Relaxed structures from a DFT study of the etch step CH3Cl(g) → CH3 (on 3 Re) + Cl (on 3 Re) (CH3Cl breaking its C-Cl bond) on bare Re(0001)

They can include metastable forms and reference structures, such as a clean host or a free molecule. Learned potentials proposed many of the starting structures, and made any amorphous part.

A slab (CClH3Re64), relaxed in r2SCAN+rVV10 with the first 32 atoms held:
69
Lattice="11.006 0 0 -5.503 9.5315 0 0 0 22.5" pbc="T T F"
Re 0 1.589 6
Re 2.752 1.589 6
Re 5.503 1.589 6
Re 8.255 1.589 6
Re -1.376 3.971 6
Re 1.376 3.971 6
Re 4.127 3.971 6
Re 6.879 3.971 6
Re -2.752 6.354 6
Re 0 6.354 6
Re 2.752 6.354 6
Re 5.503 6.354 6
Re -4.127 8.737 6
Re -1.376 8.737 6
Re 1.376 8.737 6
Re 4.127 8.737 6
Re 1.376 0.794 8.226
Re 4.127 0.794 8.226
Re 6.879 0.794 8.226
Re 9.63 0.794 8.226
Re 0 3.177 8.226
Re 2.752 3.177 8.226
Re 5.503 3.177 8.226
Re 8.255 3.177 8.226
Re -1.376 5.56 8.226
Re 1.376 5.56 8.226
Re 4.127 5.56 8.226
Re 6.879 5.56 8.226
Re -2.752 7.943 8.226
Re 0 7.943 8.226
Re 2.752 7.943 8.226
Re 5.503 7.943 8.226
Re 0.007 1.583 10.527
Re 2.744 1.583 10.527
Re 5.505 1.587 10.516
Re 8.253 1.586 10.516
Re -1.377 3.972 10.516
Re 1.376 3.974 10.516
Re 4.129 3.973 10.515
Re 6.879 3.971 10.522
Re -2.75 6.354 10.516
Re 0 6.353 10.522
Re 2.751 6.353 10.522
Re 5.502 6.354 10.516
Re -4.127 8.748 10.532
Re -1.374 8.734 10.517
Re 1.376 8.737 10.521
Re 4.125 8.735 10.517
Re 4.141 0.797 12.597
Re 6.879 0.793 12.615
Re 9.616 0.797 12.598
Re -0.009 3.191 12.596
Re 2.761 3.191 12.595
Re 5.503 3.177 12.613
Re 8.254 3.176 12.612
Re -1.374 5.558 12.614
Re 1.376 5.559 12.612
Re 4.126 5.558 12.615
Re 6.879 5.555 12.612
Re -2.746 7.925 12.598
Re 0 7.941 12.608
Re 2.752 7.941 12.609
Re 5.497 7.925 12.598
Re 1.376 0.801 12.679
Cl 1.375 0.637 15.248
H 0.468 2.79 15.643
H 2.264 2.796 15.654
C 1.366 2.283 15.992
H 1.359 2.137 17.068

A slab (CClH3Re64), relaxed in r2SCAN+rVV10 with the first 32 atoms held:
69
Lattice="11.006 0 0 -5.503 9.5315 0 0 0 22.5" pbc="T T F"
Re 0 1.589 6
Re 2.752 1.589 6
Re 5.503 1.589 6
Re 8.255 1.589 6
Re -1.376 3.971 6
Re 1.376 3.971 6
Re 4.127 3.971 6
Re 6.879 3.971 6
Re -2.752 6.354 6
Re 0 6.354 6
Re 2.752 6.354 6
Re 5.503 6.354 6
Re -4.127 8.737 6
Re -1.376 8.737 6
Re 1.376 8.737 6
Re 4.127 8.737 6
Re 1.376 0.794 8.226
Re 4.127 0.794 8.226
Re 6.879 0.794 8.226
Re 9.63 0.794 8.226
Re 0 3.177 8.226
Re 2.752 3.177 8.226
Re 5.503 3.177 8.226
Re 8.255 3.177 8.226
Re -1.376 5.56 8.226
Re 1.376 5.56 8.226
Re 4.127 5.56 8.226
Re 6.879 5.56 8.226
Re -2.752 7.943 8.226
Re 0 7.943 8.226
Re 2.752 7.943 8.226
Re 5.503 7.943 8.226
Re 0 1.599 10.531
Re 2.753 1.586 10.517
Re 5.502 1.588 10.521
Re 8.251 1.586 10.515
Re -1.368 3.966 10.527
Re 1.368 3.967 10.526
Re 4.128 3.97 10.515
Re 6.877 3.97 10.515
Re -2.753 6.356 10.515
Re -0.001 6.357 10.516
Re 2.752 6.357 10.514
Re 5.502 6.354 10.521
Re -4.126 8.736 10.515
Re -1.376 8.737 10.521
Re 1.375 8.736 10.521
Re 4.125 8.737 10.516
Re 1.383 0.777 12.597
Re 4.127 0.792 12.609
Re 6.878 0.794 12.609
Re 9.625 0.778 12.597
Re 2.764 3.179 12.598
Re 5.502 3.176 12.614
Re 8.238 3.18 12.595
Re -1.385 5.573 12.596
Re 1.385 5.573 12.595
Re 4.126 5.56 12.61
Re 6.878 5.561 12.612
Re -2.751 7.942 12.615
Re -0.001 7.943 12.611
Re 2.75 7.942 12.614
Re 5.504 7.939 12.611
Re 0.001 3.182 12.68
Cl 0.022 3.009 15.25
H -0.047 5.349 15.616
H -1.672 4.594 15.723
C -0.626 4.516 16.009
H -0.502 4.4 17.083

A slab (CClH3Re64), relaxed in r2SCAN+rVV10 with the first 32 atoms held:
69
Lattice="11.006 0 0 -5.503 9.5315 0 0 0 22.5" pbc="T T F"
Re 0 1.589 6
Re 2.752 1.589 6
Re 5.503 1.589 6
Re 8.255 1.589 6
Re -1.376 3.971 6
Re 1.376 3.971 6
Re 4.127 3.971 6
Re 6.879 3.971 6
Re -2.752 6.354 6
Re 0 6.354 6
Re 2.752 6.354 6
Re 5.503 6.354 6
Re -4.127 8.737 6
Re -1.376 8.737 6
Re 1.376 8.737 6
Re 4.127 8.737 6
Re 1.376 0.794 8.226
Re 4.127 0.794 8.226
Re 6.879 0.794 8.226
Re 9.63 0.794 8.226
Re 0 3.177 8.226
Re 2.752 3.177 8.226
Re 5.503 3.177 8.226
Re 8.255 3.177 8.226
Re -1.376 5.56 8.226
Re 1.376 5.56 8.226
Re 4.127 5.56 8.226
Re 6.879 5.56 8.226
Re -2.752 7.943 8.226
Re 0 7.943 8.226
Re 2.752 7.943 8.226
Re 5.503 7.943 8.226
Re 0.008 1.583 10.528
Re 2.743 1.584 10.527
Re 5.504 1.587 10.516
Re 8.252 1.587 10.514
Re -1.377 3.973 10.515
Re 1.375 3.974 10.516
Re 4.128 3.973 10.514
Re 6.878 3.971 10.521
Re -2.75 6.353 10.514
Re -0.001 6.354 10.521
Re 2.751 6.353 10.521
Re 5.501 6.354 10.515
Re -4.128 8.748 10.531
Re -1.374 8.735 10.517
Re 1.375 8.737 10.521
Re 4.124 8.735 10.515
Re 4.14 0.796 12.598
Re 6.878 0.793 12.614
Re 9.613 0.797 12.593
Re -0.009 3.19 12.596
Re 2.761 3.19 12.595
Re 5.502 3.177 12.61
Re 8.253 3.178 12.611
Re -1.375 5.56 12.613
Re 1.375 5.56 12.611
Re 4.126 5.559 12.614
Re 6.88 5.557 12.61
Re -2.744 7.926 12.598
Re 0 7.941 12.61
Re 2.751 7.943 12.609
Re 5.498 7.927 12.597
Re 1.377 0.799 12.681
Cl 1.403 0.642 15.253
H 1.156 2.975 15.567
H -0.4 2.097 15.738
C 0.656 2.109 15.997
H 0.817 2.033 17.068
